Relaxed structures: GaAs0.25Sb0.75/AlAs on In0.3Ga0.7As(110)

Each layer is strained to the substrate's lattice, and an alloy is one quasirandom cell.

Bulk GaAs0.25Sb0.75, strained in its (110) plane (4 As, 16 Ga and 12 Sb atoms), relaxed in r2SCAN+rVV10:
32
Lattice="8.177 0 0 0 11.564 0 0 0 8.6812" pbc="T T T"
As 2.025 4.29 1.106
Sb 6.148 4.283 1.098
Ga 3.979 5.729 1.101
Ga 0.106 5.758 1.087
As 2.021 10.11 1.102
Sb 6.148 10.121 1.102
Ga 3.983 11.51 1.091
Ga 0.099 0.027 1.18
As 0.066 1.395 3.234
Sb 4.053 1.396 3.238
Ga 6.242 2.784 3.246
Ga 1.965 2.914 3.16
Sb 0.05 7.224 3.242
Sb 4.032 7.22 3.241
Ga 6.128 8.676 3.242
Ga 2.042 8.853 3.256
Ga 0.114 0.053 5.325
Sb 2.03 4.268 5.416
Sb 6.151 4.281 5.404
Ga 0.022 5.839 5.43
Ga 4.07 5.813 5.417
As 2.023 10.119 5.405
Sb 6.145 10.128 5.405
Ga 3.969 11.546 5.423
Sb 0.051 1.38 7.61
Sb 4.035 1.394 7.616
Ga 6.139 2.869 7.594
Sb 0.048 7.228 7.615
Sb 4.036 7.23 7.614
Ga 6.144 8.711 7.607
Ga 2.025 8.877 7.592
Ga 2.035 3 7.703

A superlattice of the two layers (32 Al, 40 As, 32 Ga and 24 Sb atoms), relaxed in r2SCAN:
128
Lattice="8.177 0 0 0 11.564 0 0 0 33.208" pbc="T T T"
Ga 3.994 0.01 0.982
As 2.021 4.303 1.044
Ga 0.091 5.8 1.004
Ga 3.987 5.767 1.038
Ga 0.086 0.088 1.102
Sb 6.147 4.296 1.096
As 2.022 10.142 1.092
Sb 6.149 10.136 1.053
Ga 1.969 2.961 3.123
As 0.069 1.428 3.188
Sb 4.052 1.42 3.176
Ga 6.242 2.819 3.246
Sb 0.055 7.266 3.179
Sb 4.028 7.259 3.191
Ga 6.127 8.727 3.221
Ga 2.044 8.913 3.249
Ga 0.112 0.089 5.286
Ga 3.97 0.02 5.378
Sb 2.027 4.303 5.384
Sb 6.152 4.321 5.393
Ga 4.067 5.85 5.369
Ga 0.023 5.883 5.375
As 2.023 10.158 5.394
Sb 6.145 10.163 5.391
Sb 0.049 1.417 7.573
Sb 4.036 1.436 7.576
Ga 6.141 2.91 7.583
Sb 0.047 7.26 7.576
Sb 4.039 7.266 7.572
Ga 6.145 8.748 7.595
Ga 2.025 8.908 7.572
Ga 2.031 3.038 7.678
Ga 0.102 5.8 9.74
Ga 3.981 5.776 9.745
Ga 3.983 11.556 9.739
Ga 0.095 0.065 9.826
As 2.025 4.336 9.759
Sb 6.146 4.323 9.771
As 2.022 10.154 9.755
Sb 6.145 10.156 9.778
Ga 1.969 2.97 11.821
As 0.072 1.446 11.87
Sb 4.051 1.442 11.891
Ga 6.243 2.826 11.923
Sb 0.057 7.264 11.901
Sb 4.027 7.258 11.891
Ga 6.129 8.711 11.925
Ga 2.044 8.905 11.911
Ga 0.105 0.114 13.955
Ga 3.982 0.033 14.08
Sb 2.024 4.303 14.096
Sb 6.158 4.316 14.085
Ga 4.078 5.841 14.06
Ga 0.015 5.891 14.099
As 2.022 10.176 14.054
Sb 6.152 10.174 14.085
Sb 4.075 7.261 16.25
Ga 2.038 8.873 16.195
Sb 0.016 1.402 16.254
Sb 4.076 1.412 16.301
Ga 6.139 2.969 16.327
Sb 0.017 7.261 16.299
Ga 6.141 8.813 16.333
Ga 2.041 2.989 16.368
As 2.047 4.335 18.416
As 6.13 4.328 18.379
Al 0.004 5.709 18.444
Al 4.085 5.723 18.42
As 2.048 10.096 18.358
As 6.131 10.102 18.421
Al 0.003 11.469 18.433
Al 4.087 11.475 18.462
Al 6.132 2.841 20.349
Al 2.044 8.605 20.33
As 4.089 1.43 20.388
As 8.175 1.428 20.367
Al 2.044 2.831 20.365
As 4.09 7.203 20.38
As 8.175 7.203 20.389
Al 6.132 8.608 20.369
As 2.043 4.309 22.344
As 6.133 4.31 22.333
As 2.043 10.091 22.316
As 6.132 10.095 22.338
Al 0 11.516 22.344
Al 0.001 5.729 22.358
Al 4.087 5.729 22.353
Al 4.087 11.514 22.353
As 0.001 1.418 24.328
As 4.086 1.42 24.328
Al 2.043 2.841 24.324
Al 6.132 2.839 24.314
As 0.001 7.205 24.328
As 4.086 7.204 24.327
Al 2.043 8.628 24.312
Al 6.133 8.624 24.317
As 2.043 4.309 26.305
As 6.133 4.312 26.29
Al 0 5.733 26.303
Al 4.087 5.732 26.306
As 2.043 10.092 26.304
As 6.132 10.097 26.291
Al 0 11.516 26.312
Al 4.087 11.514 26.303
As 4.092 1.419 28.28
As 8.172 1.416 28.301
Al 2.044 2.832 28.282
Al 6.132 2.847 28.272
As 4.091 7.205 28.285
As 8.172 7.205 28.278
Al 2.043 8.617 28.288
Al 6.132 8.63 28.267
As 2.045 4.318 30.246
As 6.13 4.319 30.249
Al 0.01 5.725 30.247
Al 4.077 5.735 30.265
As 2.046 10.087 30.274
As 6.13 10.089 30.251
Al 0.009 11.499 30.283
Al 4.078 11.504 30.253
As 0.034 1.434 32.244
As 4.051 1.438 32.198
Al 6.134 2.77 32.168
Al 2.039 2.875 32.233
As 0.037 7.208 32.206
As 4.051 7.205 32.245
Al 6.138 8.543 32.175
Al 2.037 8.66 32.288
